Relaxed surfaces of SrIrO3 (Pnma)

Miller indices refer to the conventional cell with roughly a = 5.7 Å, b = 7.9 Å, c = 5.6 Å. A slab's termination, or an adsorbate's site, needn't be the most stable one. Unless it was free, the lattice is the bulk crystal's, which may come from another functional.

A (100) slab (8 Ir, 24 O and 8 Sr atoms, net moment 4 μB), relaxed in r2SCAN:
40
Lattice="5.5806 0 0 0 7.8826 0 0 0 26.1185" pbc="T T F"
O 1.29 4.103 7.65
O 1.29 7.721 7.65
Sr 2.519 1.971 8.483
O 0.017 1.971 8.636
Ir 5.314 3.961 8.581
Ir 5.314 7.863 8.581
O 5.017 5.912 8.706
Sr 2.493 5.912 8.97
O 3.952 0.316 9.943
O 3.952 3.626 9.943
O 1.443 4.13 10.628
O 1.443 7.694 10.628
Sr 0.125 1.971 11.257
O 3.389 5.912 11.389
Ir 2.996 0 11.695
Ir 2.996 3.941 11.695
Sr 0.199 5.912 11.784
O 2.54 1.971 11.902
O 4.71 0.284 12.775
O 4.71 3.657 12.775
O 1.92 4.225 13.343
O 1.92 7.599 13.343
O 5.33 5.912 14.217
Sr 2.99 1.971 14.334
Ir 0.206 0 14.423
Ir 0.206 3.941 14.423
O 0.599 1.971 14.729
Sr 2.915 5.912 14.862
O 4.233 0.189 15.49
O 4.233 3.753 15.49
O 1.162 4.257 16.175
O 1.162 7.567 16.175
Sr 5.284 1.971 17.148
O 2.227 1.971 17.412
Ir 2.524 0.02 17.537
Ir 2.524 3.921 17.537
O 2.807 5.912 17.483
Sr 5.309 5.912 17.635
O 4.08 0.161 18.468
O 4.08 3.78 18.468

A (100) slab (8 Ir, 24 O and 8 Sr atoms, net moment 7.9 μB), relaxed in r2SCAN:
40
Lattice="5.5806 0 0 0 7.8826 0 0 0 26.7291" pbc="T T F"
O 3.502 5.467 6.808
Sr 0.01 6.448 7.929
Ir 3.015 4.412 8.146
O 4.433 3.476 8.905
O 4.423 0.212 9.116
O 1.55 3.961 9.178
O 1.495 7.652 9.409
Sr 2.843 1.769 10.166
O 5.177 5.891 10.291
Ir 5.576 3.906 10.487
Ir 0.008 0.007 10.605
O 0.46 1.936 10.772
Sr 2.738 5.999 10.795
O 3.888 3.626 11.586
O 3.967 0.259 11.815
O 1.156 4.289 12.144
O 1.211 7.617 12.215
Sr 5.535 2.005 13.158
O 3.222 5.903 13.217
Ir 2.794 3.932 13.295
Ir 2.786 7.873 13.434
O 2.358 1.962 13.512
Sr 0.045 5.947 13.571
O 4.369 3.676 14.514
O 4.424 0.348 14.586
O 1.614 4.2 14.914
O 1.693 7.568 15.144
Sr 2.843 2.058 15.934
O 5.121 5.877 15.957
Ir 5.573 3.949 16.124
Ir 0.005 7.847 16.242
O 0.403 1.95 16.438
Sr 2.737 5.71 16.564
O 4.085 3.71 17.32
O 4.031 0.019 17.552
O 1.158 4.153 17.613
O 1.148 7.417 17.824
Ir 2.565 0.471 18.583
Sr 5.57 2.507 18.8
O 2.079 1.526 19.921

A (010) slab (8 Ir, 24 O and 8 Sr atoms, net moment 10.1 μB), relaxed in r2SCAN with the first 14 atoms held:
40
Lattice="5.5806 0 0 0 5.5941 0 0 0 29.498" pbc="T T F"
O 1.16 1.633 13.309
O 1.63 4.43 13.309
Ir 0 0 13.612
Ir 2.79 2.797 13.612
O 3.95 1.164 13.915
O 4.421 3.961 13.915
O 0.419 0.071 15.583
Sr 5.543 2.584 15.583
O 2.371 2.868 15.583
Sr 2.828 5.381 15.583
O 3.95 1.164 17.25
O 4.421 3.961 17.25
Ir 0 0 17.553
Ir 2.79 2.797 17.553
O 0.199 0.051 7.643
O 2.591 2.848 7.643
Sr 0.056 2.627 7.81
Sr 2.734 5.424 7.81
O 3.896 1.122 9.418
O 4.475 3.919 9.418
Ir 5.577 0.015 9.632
Ir 2.793 2.812 9.632
O 1.102 1.707 9.84
O 1.688 4.504 9.84
Sr 2.767 0.21 11.64
O 3.161 2.735 11.647
Sr 0.023 3.007 11.64
O 5.21 5.532 11.647
O 1.106 1.693 17.896
O 1.684 4.49 17.896
O 3.209 2.668 19.368
O 5.162 5.465 19.368
Sr 2.75 0.219 19.856
Sr 0.04 3.016 19.856
O 1.426 1.684 21.764
O 1.364 4.481 21.764
Ir 5.569 0.292 21.943
O 4.218 1.684 21.927
Ir 2.802 3.089 21.943
O 4.152 4.482 21.927

A (011) slab (12 Ir, 36 O and 12 Sr atoms, net moment 11.9 μB), relaxed in r2SCAN:
60
Lattice="5.5941 0 0 0 9.6581 0 0 0 29.064" pbc="T T F"
O 5.444 1.919 8.413
Ir 0.107 0.093 8.484
O 4.31 8.579 8.53
O 1.829 9.151 8.527
Sr 2.803 2.203 8.682
Sr 5.448 6.196 8.811
O 2.72 6.613 8.777
O 1.266 4.135 8.921
O 4.131 4.165 9.118
Ir 2.834 8.061 9.907
Ir 5.573 3.221 9.972
O 1.032 7.366 10.715
O 1.538 2.107 10.762
Sr 2.632 4.905 10.942
O 4.282 2.066 10.987
O 3.9 6.936 11.243
Sr 0.089 0.052 11.391
O 0.12 4.643 11.392
O 2.865 9.455 11.369
Ir 2.799 1.58 12.236
Ir 0.009 6.44 12.23
O 2.868 3.466 12.962
O 5.566 8.186 13.227
O 1.677 5.999 13.277
O 1.185 1.18 13.433
Sr 5.42 3.223 13.403
Sr 3.009 8.022 13.444
O 4.491 5.651 13.724
O 4.012 0.911 13.757
Ir 2.811 4.81 14.438
Ir 0.014 0.003 14.626
O 1.215 3.903 15.307
O 1.694 8.821 15.34
O 3.982 3.633 15.632
Sr 0.212 6.45 15.62
Sr 2.623 1.591 15.661
O 2.769 6.286 15.837
O 4.474 8.473 15.787
O 0.071 1.347 16.102
Ir 0.002 3.234 16.828
Ir 2.806 8.032 16.834
O 2.917 0.171 17.672
Sr 2.886 4.762 17.673
O 0.068 5.016 17.695
O 1.103 7.536 17.821
O 1.485 2.748 18.077
Sr 5.429 9.567 18.122
O 4.335 2.707 18.302
O 3.829 7.105 18.349
Ir 2.776 1.593 19.092
Ir 0.037 6.411 19.157
O 1.334 0.648 19.946
O 4.063 0.678 20.143
O 5.517 7.858 20.287
Sr 2.651 8.276 20.253
Sr 0.006 2.611 20.382
O 4.626 5.321 20.537
O 1.513 5.892 20.534
Ir 2.904 4.72 20.58
O 2.647 2.895 20.651

A (110) slab (12 Ir, 36 O and 12 Sr atoms, net moment 11.8 μB), relaxed in r2SCAN with the first 22 atoms held:
60
Lattice="5.5806 0 0 0 9.6659 0 0 0 29.086" pbc="T T F"
Ir 0 0.023 12.262
Ir 2.79 4.856 12.262
O 4.421 5.777 13.035
Sr 2.828 7.959 13.229
O 3.21 3.208 13.345
O 3.95 0.449 13.387
O 1.16 1.216 13.418
O 0.419 8.123 13.46
Sr 0.038 3.372 13.576
O 1.63 5.554 13.77
Ir 2.79 1.642 14.543
Ir 0 6.475 14.543
O 3.95 7.396 15.316
Sr 5.543 9.578 15.51
O 5.161 4.827 15.626
O 2.371 0.076 15.741
O 4.421 2.068 15.668
O 1.63 2.835 15.699
Sr 2.752 4.991 15.857
O 1.16 7.173 16.051
Ir 0 3.261 16.824
Ir 2.79 8.094 16.824
O 4.259 2.688 8.373
Ir 2.82 1.579 8.475
O 3.013 9.417 8.472
O 1.119 2.219 8.551
Sr 2.757 5.145 8.71
O 0.313 4.71 8.921
O 1.404 7.341 8.915
Sr 0 9.258 8.94
O 4.14 7.095 8.952
Ir 5.513 3.183 9.894
Ir 2.821 8.038 9.954
O 3.875 4.112 10.712
Sr 5.55 6.282 10.873
O 5.216 1.528 10.992
O 1.558 9.243 11.032
O 4.416 8.556 11.134
O 2.407 6.474 11.172
Sr 2.711 1.743 11.415
O 1.17 3.869 11.45
O 4.385 8.912 17.682
Sr 5.454 6.503 17.798
O 0.369 1.639 17.937
Sr 2.798 1.574 17.895
O 3.914 3.76 17.897
O 3.04 6.463 18.005
O 1.076 4.42 18.139
O 1.599 8.68 18.345
Ir 5.563 0.042 19.102
Ir 2.78 4.859 19.212
O 4.054 0.938 19.904
Sr 5.489 2.974 20.123
O 2.504 3.342 20.197
O 1.146 0.815 20.355
Sr 2.731 8.677 20.483
O 4.231 5.281 20.634
O 1.755 5.892 20.631
Ir 0.03 6.48 20.647
O 5.292 8.299 20.582

A (210) slab (16 Ir, 48 O and 16 Sr atoms, net moment 22.7 μB), relaxed in r2SCAN:
80
Lattice="5.5806 0 0 0 16.7283 0 0 0 25.944" pbc="T T F"
O 1.443 5.352 7.887
O 1.327 13.481 7.866
O 3.154 15.448 7.857
O 5.021 7.141 8.223
Ir 2.909 0.5 8.371
Sr 2.581 7.572 8.522
Sr 0.115 15.534 8.483
O 4.353 1.598 8.621
O 1.28 1.3 8.723
Ir 5.442 5.477 8.82
O 3.913 9.945 8.895
Ir 2.832 13.733 8.902
Sr 0.044 11.702 9.202
Sr 2.704 3.678 9.32
O 1.332 9.583 9.357
O 0.265 3.715 9.659
O 2.373 12.073 9.904
O 4.445 13.986 10.05
Ir 5.539 1.803 10.22
O 3.965 5.599 10.199
Ir 2.846 10.213 10.37
O 1.551 14.789 10.472
O 1.389 6.437 10.627
O 5.124 16.59 10.684
O 3.282 8.313 10.918
Sr 0.09 8.46 11.1
O 3.869 2.449 11.231
Sr 2.695 0.041 11.298
O 4.524 10.921 11.366
Ir 5.548 14.85 11.604
Ir 2.915 6.513 11.707
O 1.171 2.11 11.914
Sr 0.036 4.525 12.018
O 1.689 10.498 12.002
Sr 2.847 12.94 12.135
O 2.46 4.695 12.435
O 0.428 13.07 12.437
O 4.621 6.64 12.784
O 3.854 15.02 12.831
Ir 2.847 2.789 12.939
Ir 0.057 11.187 13.005
O 1.063 15.684 13.113
O 1.831 7.336 13.16
O 3.219 0.906 13.507
O 5.251 9.281 13.509
Sr 0.056 1.037 13.809
O 4.48 3.478 13.942
Sr 2.826 9.452 13.926
O 3.962 11.866 14.03
Ir 0.124 7.463 14.237
Ir 2.758 15.854 14.34
O 1.733 3.055 14.578
Sr 5.485 13.935 14.646
O 1.078 11.527 14.713
Sr 2.88 5.516 14.844
O 0.491 5.664 15.026
O 4.179 7.54 15.317
O 2.334 14.114 15.26
O 4.342 15.915 15.472
Ir 0.056 3.763 15.574
O 1.175 8.377 15.745
Ir 2.749 12.173 15.724
O 1.655 16.719 15.894
O 5.163 1.903 16.04
O 3.055 10.261 16.285
O 4.122 4.393 16.587
Sr 5.494 10.298 16.624
Sr 2.835 2.275 16.742
Ir 0.042 0.243 17.042
O 1.123 4.031 17.049
Ir 2.652 8.5 17.124
O 4.07 12.676 17.221
O 1.563 12.378 17.323
Sr 5.371 6.404 17.422
Sr 2.905 15.17 17.461
Ir 0.118 13.476 17.573
O 2.23 6.835 17.721
O 4.117 0.495 18.078
O 4.233 8.624 18.057
O 0.364 15.256 18.087

A (001) slab (8 Ir, 24 O and 8 Sr atoms, net moment 7.9 μB), relaxed in r2SCAN with the first 14 atoms held:
40
Lattice="5.5941 0 0 0 7.8826 0 0 0 26.6368" pbc="T T F"
O 1.164 4.245 11.688
O 1.164 7.579 11.688
O 3.961 4.245 12.159
O 3.961 7.579 12.159
O 5.524 1.971 12.899
Ir 0 0 13.318
Ir 0 3.941 13.318
Sr 2.584 5.912 13.281
Sr 3.01 1.971 13.356
O 0.071 5.912 13.738
O 1.633 0.303 14.478
O 1.633 3.638 14.478
O 4.43 0.303 14.949
O 4.43 3.638 14.949
O 5.224 5.474 6.919
Sr 3.136 6.731 7.766
Ir 5.586 4.287 8.195
O 1.528 3.588 8.944
O 1.625 0.183 9.069
O 4.215 3.45 9.126
O 4.351 0.082 9.369
O 2.902 5.863 9.991
Sr 0.146 1.793 10.404
Ir 2.794 3.886 10.483
Ir 2.795 7.878 10.523
Sr 5.377 5.98 10.667
O 2.675 1.919 10.991
O 2.919 5.861 15.645
Sr 0.217 2.039 15.97
Ir 2.799 3.936 16.114
Sr 5.448 5.734 16.232
Ir 2.8 7.827 16.153
O 2.692 1.922 16.646
O 1.243 4.023 17.267
O 1.38 7.391 17.51
O 3.969 4.124 17.568
O 4.066 7.529 17.693
Ir 0.008 0.346 18.442
Sr 2.458 2.79 18.87
O 0.37 1.533 19.718

A (101) slab (12 Ir, 36 O and 12 Sr atoms, net moment 15.5 μB), relaxed in r2SCAN with the first 20 atoms held:
60
Lattice="7.8826 0 0 0 7.9016 0 0 0 25.8008" pbc="T T F"
O 4.245 1.947 11.665
O 7.579 1.947 11.665
O 1.971 3.676 11.651
O 5.912 7.527 11.75
Ir 0 3.922 11.997
Ir 3.941 3.922 11.997
Ir 0 7.873 11.997
Ir 3.941 7.873 11.997
O 1.971 0.317 12.245
O 5.912 4.168 12.344
O 0.303 5.898 12.33
O 3.638 5.898 12.33
Sr 5.912 2.066 13.796
Sr 5.912 6.07 13.849
O 4.245 0.299 13.974
O 7.579 0.299 13.974
O 0.303 3.585 13.972
O 3.638 3.585 13.972
Sr 1.971 1.818 14.15
Sr 1.971 5.715 14.096
O 1.971 0.145 7.497
Ir 0.027 4.088 7.535
Ir 3.915 4.088 7.535
Ir 0.019 0.135 7.566
Ir 3.922 0.135 7.566
O 1.971 4.095 7.558
O 5.912 4.077 7.619
O 3.96 6.099 7.578
O 7.864 6.099 7.578
O 0.01 2.081 7.711
O 3.932 2.081 7.711
O 5.912 0.184 7.96
Sr 5.912 2.241 9.602
Sr 5.912 6.118 9.555
Sr 1.971 5.708 9.832
Sr 1.971 1.699 9.907
O 4.249 4.29 10.186
O 7.575 4.29 10.186
O 0.349 7.586 10.176
O 3.592 7.586 10.176
O 4.328 5.895 15.733
O 7.496 5.895 15.733
O 1.971 7.51 15.738
O 5.912 3.485 15.777
Ir 3.944 3.905 15.963
Ir 7.88 3.905 15.963
Ir 3.958 7.887 15.97
Ir 7.866 7.887 15.97
O 0.387 1.943 16.231
O 3.554 1.943 16.231
O 1.971 4.291 16.197
O 5.912 0.342 16.267
Sr 5.912 5.967 17.674
Sr 5.912 2.153 17.789
Sr 1.971 6.017 17.808
Sr 1.971 1.945 17.937
O 4.122 4.049 17.949
O 7.702 4.049 17.949
O 0.158 7.734 17.96
O 3.784 7.734 17.96

A (120) slab (16 Ir, 48 O and 16 Sr atoms, net moment 13.7 μB), relaxed in r2SCAN:
80
Lattice="5.5806 0 0 0 13.6861 0 0 0 28.0622" pbc="T T F"
O 3.058 13.245 6.898
O 2.451 6.288 7.154
Ir 2.87 0.802 8.115
Ir 2.803 7.677 8.168
Sr 2.813 10.958 8.236
Sr 2.86 4.035 8.341
O 4.317 8.631 8.445
O 5.337 3.892 8.509
O 0.378 10.74 8.57
O 1.621 1.808 9.022
O 4.388 1.02 9.213
O 1.515 8.127 9.444
Ir 5.57 2.527 9.871
Ir 5.578 9.372 9.903
O 3.065 5.699 10.095
Sr 0.024 5.935 10.064
O 2.536 12.564 10.122
Sr 0.065 12.661 10.053
O 3.836 10.249 10.425
O 3.866 3.117 10.739
O 1.072 3.917 10.855
O 1.117 10.35 11.255
Sr 2.816 1.011 11.498
O 5.226 7.965 11.499
O 0.323 1.147 11.554
Ir 2.795 4.605 11.62
Sr 2.744 8.178 11.698
Ir 2.776 11.42 11.66
O 4.451 12.455 12.108
O 4.486 5.348 12.436
O 1.687 6.117 12.402
O 1.676 12.656 12.813
Sr 5.558 3.234 13.065
Ir 0.003 0.033 13.232
O 2.49 3.425 13.213
Ir 5.557 6.906 13.183
O 3.11 10.209 13.252
Sr 0.004 10.462 13.386
O 3.91 1.09 13.66
O 3.87 7.649 14.044
O 1.079 8.389 14.018
O 1.12 1.262 14.402
Sr 2.794 5.576 14.677
Ir 2.793 2.319 14.83
O 0.32 5.83 14.811
O 5.28 12.614 14.849
Ir 2.767 9.133 14.88
Sr 2.768 12.805 14.997
O 4.466 3.383 15.249
O 1.696 10.691 15.627
O 4.477 9.921 15.661
O 1.661 3.583 15.954
Ir 5.566 4.619 16.402
Sr 5.534 7.86 16.365
Ir 0.005 11.434 16.442
O 3.113 1.206 16.508
Sr 0.026 1.342 16.564
O 2.435 8.074 16.564
O 3.907 5.689 16.807
O 3.862 12.122 17.207
O 1.075 12.922 17.323
O 1.045 5.79 17.637
O 5.326 3.474 17.94
Sr 2.855 3.378 18.009
Sr 2.815 10.103 17.998
O 0.275 10.34 17.968
Ir 2.787 6.666 18.159
Ir 2.78 13.512 18.192
O 4.306 7.912 18.619
O 1.597 1.332 18.849
O 4.412 0.544 19.04
O 3.168 5.299 19.492
O 1.527 7.408 19.617
O 2.546 12.146 19.554
Sr 0.07 12.004 19.721
Sr 0.023 5.08 19.826
Ir 0.08 1.55 19.947
Ir 0.012 8.362 19.894
O 5.241 9.75 20.908
O 0.268 2.794 21.164

A (121) slab (16 Ir, 48 O and 16 Sr atoms, net moment 18.2 μB), relaxed in r2SCAN:
80
Lattice="7.9016 0 0 -0.0191 11.1612 0 0 0 26.2122" pbc="T T F"
O 4.109 1.714 7.628
O 0.04 4.113 7.725
O 0.045 9.848 7.789
O 4.292 7.252 8.013
Sr 2.095 2.951 8.42
O 2.063 5.679 8.519
O 2.1 0.124 8.716
Ir 0.139 0.26 8.734
Sr 6.049 2.876 8.715
Sr 2.102 8.532 8.808
Ir 4.041 0.383 8.924
O 6.066 0.319 9.028
Ir 0.181 5.486 8.976
Sr 6.121 8.639 8.973
O 5.96 5.365 9.149
Ir 4.072 5.788 9.117
O 0.374 1.826 9.944
O 0.218 7.274 10.003
O 4.062 9.603 10.037
O 3.694 4.008 10.073
O 3.237 6.983 10.463
O 7.654 9.849 10.684
O 3.818 1.011 10.772
O 0.165 4.632 10.773
O 5.946 2.772 11.192
O 5.894 7.931 11.488
Sr 1.752 0.108 11.623
Sr 5.905 0.074 11.64
Ir 0.025 2.848 11.677
Ir 3.972 2.76 11.68
Ir -0.003 8.315 11.72
Ir 3.909 8.407 11.662
Sr 6.064 5.524 11.79
Sr 2.101 5.424 11.897
O 1.945 8.852 11.858
O 1.994 2.791 12.134
O 7.671 1.153 12.819
O 4.219 4.438 12.804
O 4.388 9.907 12.921
O 0.213 6.755 12.989
O 3.747 7.15 13.223
O 7.474 3.998 13.291
O 4.21 1.59 13.393
O 7.643 9.466 13.408
O 1.967 11.114 14.078
Sr 1.859 8.481 14.316
O 2.015 5.052 14.354
Sr 5.798 8.381 14.422
Ir 3.963 5.589 14.492
Ir -0.012 11.144 14.533
Ir 3.935 11.057 14.536
Sr 2.228 2.635 14.59
Sr 5.976 2.67 14.572
Ir 0.051 5.497 14.551
O 5.968 5.973 14.724
O 5.916 11.132 15.02
O 0.162 1.732 15.441
O 3.796 9.272 15.439
O 4.208 4.055 15.529
O 0.723 6.921 15.749
O 0.267 9.897 16.139
O 7.8 4.301 16.175
O 3.743 6.63 16.209
O 3.605 0.917 16.268
Ir 7.79 8.116 17.095
O 5.902 8.539 17.063
O 5.815 2.424 17.184
Sr 5.741 5.265 17.24
Ir 3.779 8.418 17.236
Ir 7.84 2.36 17.288
Sr 1.859 5.372 17.404
Ir 3.84 2.483 17.478
O 1.879 2.619 17.497
Sr 5.813 11.029 17.497
O 1.897 8.225 17.694
Sr 1.865 10.954 17.792
O 7.57 6.653 18.199
O 3.915 4.056 18.423
O 3.921 9.792 18.487
O 7.772 1.029 18.584
